Relaxed structures from a DFT study of the reaction O-H* + MoF6 → O-MoF5* + HF (first ligand exchange) on hydroxylated monoclinic HfO2(-111), with 2.3 terminal OH and 2.3 bridging OH per nm²

They can include metastable forms and reference structures, such as a clean host or a free molecule. Learned potentials proposed many of the starting structures, and made any amorphous part.

A slab (F5H11Hf36MoO78), relaxed in r2SCAN+rVV10 with the first 45 atoms held:
131
Lattice="11.8704 0 0 -4.9449 11.0328 0 0 0 27.5" pbc="T T F"
H 5.751 0.775 6.004
H 0.148 4.439 6
H 6.411 8.122 6.001
O 6.536 0.742 6.556
O 0.933 4.409 6.553
O 7.196 8.091 6.554
H 7.313 2.317 6.789
H 1.708 5.995 6.787
H -3.897 9.674 6.787
O 7.827 3.063 7.194
O 2.221 6.74 7.193
O -3.384 10.418 7.194
O 10.59 0.437 7.717
O 4.985 4.115 7.717
O -0.62 7.793 7.717
O 4.18 0.523 7.891
O -1.425 4.201 7.891
O 4.84 7.878 7.891
O 1.743 1.992 8.309
Hf 9.5 2.307 8.263
O 8.008 5.67 8.308
Hf 3.895 5.984 8.263
O 2.403 9.348 8.307
Hf -1.71 9.662 8.263
Hf 6.26 0.164 8.485
O 8.253 0.694 8.528
Hf 3.756 2.563 8.468
Hf 0.655 3.841 8.484
O 2.648 4.372 8.528
Hf -1.849 6.241 8.467
Hf 6.92 7.519 8.484
O -2.957 8.05 8.527
Hf 4.416 9.918 8.467
Hf 0.508 0.409 8.787
Hf 6.774 4.087 8.787
Hf 1.168 7.764 8.787
O 5.817 2.115 9.188
O 0.213 5.793 9.187
O 6.478 9.47 9.187
O -0.555 2.245 9.378
O 5.71 5.923 9.378
O 0.105 9.6 9.378
O 8.502 3.201 9.728
O 2.897 6.879 9.728
O -2.708 10.556 9.728
O 3.712 2.774 10.434
O -1.904 6.465 10.43
O 4.358 10.121 10.434
O 6.615 0.158 10.81
O 1.011 3.817 10.791
O 7.291 7.529 10.797
O 0.858 7.664 10.942
O 0.204 0.292 10.956
O 6.475 3.98 10.951
Hf 5.498 1.982 11.292
Hf -0.114 5.656 11.297
Hf 6.154 9.328 11.277
Hf 6.002 5.976 11.535
O 4.223 0.418 11.584
Hf -0.285 2.283 11.586
O -1.387 4.082 11.553
O 4.874 7.767 11.568
Hf 0.38 9.645 11.602
O 9.607 1.667 11.678
Hf 8.523 3.506 11.735
O 4.037 5.347 11.707
Hf 2.898 7.166 11.747
O -1.585 9.049 11.711
Hf -2.688 10.875 11.76
Hf 8.356 0.107 11.997
Hf 2.747 3.793 11.973
Hf -2.799 7.461 12.009
O 8.047 5.506 12.34
O 1.758 1.808 12.353
O 2.399 9.141 12.354
O 1.63 5.627 12.488
O 7.228 1.954 12.557
O -3.979 9.312 12.557
O -1.057 6.623 12.844
O 5.185 10.293 12.842
O 4.534 2.919 12.868
O -0.31 2.541 13.613
O 6.025 6.323 13.554
O 0.344 9.964 13.669
O 8.869 3.538 13.819
O 3.216 7.177 13.903
O -2.37 10.914 13.915
O 2.419 3.694 14.053
O 3.036 10.993 14.09
O -3.044 7.409 14.159
Hf 1.427 1.716 14.497
Hf 7.763 5.379 14.452
Hf 2.113 9.013 14.485
Hf 7.686 2.014 14.732
Hf -3.669 9.355 14.695
Hf 4.508 3.288 14.803
O 6.507 3.844 14.755
O -0.035 4.979 14.793
Hf 1.978 5.58 14.803
O 6.285 8.726 14.828
Hf 5.119 10.496 14.793
Hf -1.055 6.698 14.905
O 0.898 7.403 14.914
O 0.236 0.082 15.006
Hf 4.996 7.13 15.042
Hf 4.388 0.001 15.223
O 9.701 1.405 15.182
O 5.738 1.534 15.169
Hf -1.398 3.381 15.212
O 4.07 5.254 15.41
O 3.257 1.78 15.489
O 9.483 5.271 15.547
O 3.909 8.955 15.569
O -1.827 9.384 15.82
O 0.392 2.667 16.133
O 6.669 6.284 16.097
O 1.15 9.964 16.057
O 8.553 2.981 16.444
H 0.899 3.411 16.544
H 7.201 6.921 16.603
O 1.712 5.009 16.721
F -3.809 8.542 16.702
H 8.133 3.732 16.878
F -1.123 7.298 16.87
H 1.227 9.856 17.008
H 2.454 5.003 17.33
F -0.797 10.957 17.286
Mo -2.012 9.155 17.713
O -2.987 10.353 18.318
F -2.699 7.804 18.765
F -0.501 9.047 18.759
